Relaxed structures: amorphous Sn46Ga35In19 oxide

A learned potential made each cell by melting and quenching, and DFT then relaxed it at 0 K.

A cell of the glass, with its volume free (Ga13In7O64Sn17), relaxed in r2SCAN+rVV10:
101
Lattice="10.8758 0 0 0 10.8758 0 0 0 10.8758" pbc="T T T"
Sn 8.246 6.955 0.083
In 3.584 7.39 0.126
O 3.648 0.458 0.338
O 4.353 3.066 0.334
O 7.633 8.897 0.417
O 1.928 8.96 0.423
Sn 8.433 2.834 0.555
Ga 5.977 4.523 0.615
O 7.906 4.923 0.833
Sn 9.349 10.447 0.793
Ga 1.786 10.773 0.865
Sn 5.376 1.159 1.205
Ga 3.1 3.956 1.439
O 0.157 0.715 1.492
O 6.657 2.75 1.602
O 2.959 5.793 1.615
O 4.744 7.865 1.785
O 8.117 0.656 1.899
O 10.148 8.989 1.919
O 0.345 5.386 1.955
O 7.808 6.921 2.091
Sn 6.579 8.504 2.202
O 9.388 3.172 2.262
O 5.225 4.759 2.4
O 5.843 10.433 2.46
O 2.221 2.807 2.588
In 9.133 5.244 2.635
O 2.483 10.752 2.66
In 0.194 2.316 2.898
O 4.703 1.992 2.958
Sn 4.162 6.421 3.132
Ga 6.087 3.347 3.397
O 2.47 7.617 3.603
O 7.813 8.999 3.707
Sn 7.444 0.166 3.753
Sn 3.024 1.434 3.877
Sn 1.19 5.962 3.875
O 10.082 6.791 3.898
Sn 9.891 8.91 3.852
O 7.702 4.493 4.02
Ga 2.383 9.431 3.964
O 5.684 7.207 4.128
O 0.32 4.19 4.259
O 9.389 10.862 4.304
O 6.84 1.941 4.433
O 3.087 5.189 4.426
O 0.732 9.678 4.703
O 1.176 1.666 4.827
Ga 6.698 5.859 4.819
O 3.569 10.584 4.935
O 5.583 4.382 5.217
Ga 10.731 0.446 5.49
O 9.701 2.185 5.505
O 6.467 10.28 5.451
O 3.858 2.219 5.629
Ga 9.717 6.573 5.792
In 7.854 3.045 5.866
O 0.772 6.556 5.878
O 9.578 8.488 5.925
O 7.836 6.633 5.964
Sn 0.293 3.432 6.127
Sn 4.978 0.522 6.172
Sn 3.829 4.203 6.165
O 9.677 4.82 6.484
In 7.368 8.659 6.497
O 1.99 4.273 6.942
O 6.362 1.633 7.105
O 10.764 0.005 7.271
O 3.352 6.889 7.286
O 5.896 7.502 7.463
O 4.44 10.169 7.636
O 7.501 3.939 7.688
Ga 10.043 9.215 7.701
Sn 1.52 6.443 7.759
Ga 4.337 8.307 7.902
O 10.497 2.825 7.982
O 4.798 4.211 7.967
O 8.318 9.241 8.194
O 0.607 8.196 8.305
Sn 9.285 4.458 8.512
In 6.208 5.721 8.471
O 3.915 1.673 8.713
O 0.167 5.396 8.737
Sn 5.785 2.497 8.769
In 10.621 1.067 9.09
O 8.173 6.153 9.108
Ga 4.415 10.711 9.517
O 4.281 8.829 9.683
O 1.546 0.955 10.049
O 1.952 6.608 9.951
O 10.364 9.872 10.016
O 5.977 0.793 10.126
Ga 2.852 2.249 10.132
O 6.856 3.503 10.056
Ga 0.581 8.332 10.222
O 8.957 1.232 10.357
O 9.878 3.902 10.395
O 5.45 6.03 10.464
O 1.92 3.759 10.804
Sn 0.569 5.26 10.79
O 10.25 6.984 10.83

A cell of the glass, with its volume free (Ga13In7O64Sn17), relaxed in r2SCAN+rVV10:
101
Lattice="10.7749 0 0 0 10.7749 0 0 0 10.7749" pbc="T T T"
In 2.424 1.792 0.005
O 10.324 4.728 0.138
Sn 7.762 4.911 0.115
O 7.108 6.875 0.34
Ga 3.607 7.486 0.634
O 10.69 7.439 0.667
Ga 0.741 9.1 0.826
O 0.447 2.353 0.856
Sn 4.183 4.181 1.193
O 3.936 2.135 1.292
O 4.626 6.124 1.339
O 9.78 10.103 1.298
O 2.474 8.563 1.552
Ga 0.458 4.119 1.737
O 1.444 0.088 1.846
O 6.871 9.14 1.811
O 7.725 4.944 2.084
O 2.226 4.572 2.206
In 6.533 6.826 2.35
Sn 10.621 1.085 2.498
Sn 8.593 9.401 2.907
O 6.007 0.927 2.984
O 5.013 3.79 2.967
O 8.596 7.403 2.998
O 0.426 8.571 3.031
O 8.718 0.654 3.066
O 10.36 2.98 3.109
Ga 5.528 9.835 3.097
O 0.052 5.395 3.248
O 4.906 8.072 3.157
In 4.131 1.843 3.342
Sn 2.125 9.569 3.343
O 3.817 10.555 3.603
In 8.832 4.264 3.676
O 2.339 2.666 4.072
Sn 10.261 7.184 4.124
Sn 1.884 4.747 4.24
O 6.396 6.123 4.327
O 0.769 0.333 4.412
Sn 7.257 1.196 4.493
O 6.972 9.756 4.465
O 7.289 3.223 4.568
O 3.699 5.554 4.726
Ga 4.263 7.376 4.72
Sn 5.503 4.347 4.799
O 9.472 9.025 4.797
O 2.685 8.402 4.959
O 9.094 5.645 5.33
O 4.782 2.588 5.396
O 8.972 1.264 5.489
O 0.839 6.509 5.508
Sn 1.554 1.863 5.736
Ga 10.15 10.429 5.807
O 1.025 3.839 5.858
Ga 7.42 6.311 5.897
O 5.338 7.941 6.15
O 6.223 0.585 6.351
Ga 1.777 7.875 6.535
O 6.337 4.99 6.551
Sn 6.814 9.404 6.571
O 0.246 0.937 6.923
O 2.98 1.116 6.934
O 7.948 7.732 6.863
In 10.527 5.114 6.991
O 0.411 9.071 7
O 8.676 10.125 7.223
Sn 4.846 1.876 7.298
O 2.945 6.622 7.25
In 8.641 1.717 7.436
Ga 4.474 7.692 7.824
O 9.643 3.489 7.937
Ga 9.425 8.45 7.926
O 4.384 3.762 7.969
O 3.262 9.147 7.974
O 6.777 2.573 8.161
O 10.27 6.837 8.251
Ga 6.084 4.667 8.362
In 1.441 10.701 8.399
O 5.908 9.068 8.459
O 1.119 4.903 8.663
Sn 3.116 5.173 8.781
O 4.937 6.182 8.876
O 7.713 5.234 8.973
O 1.26 2.056 9.099
O 4.982 1.021 9.182
O 9.393 1.135 9.278
Ga 4.234 10.039 9.351
O 8.583 8.747 9.605
Sn 10.333 2.889 9.745
O 0.254 9.697 9.827
Sn 0.465 6.373 9.961
Sn 6.672 1.916 10.129
O 2.486 6.746 10.085
O 2.697 10.664 10.095
Ga 9.272 10.368 10.247
O 2.97 3.987 10.408
Sn 6.771 8.737 10.431
O 7.278 0.056 10.541
O 8.386 2.94 10.745
O 5.896 3.764 10.702
O 4.779 8.816 10.725
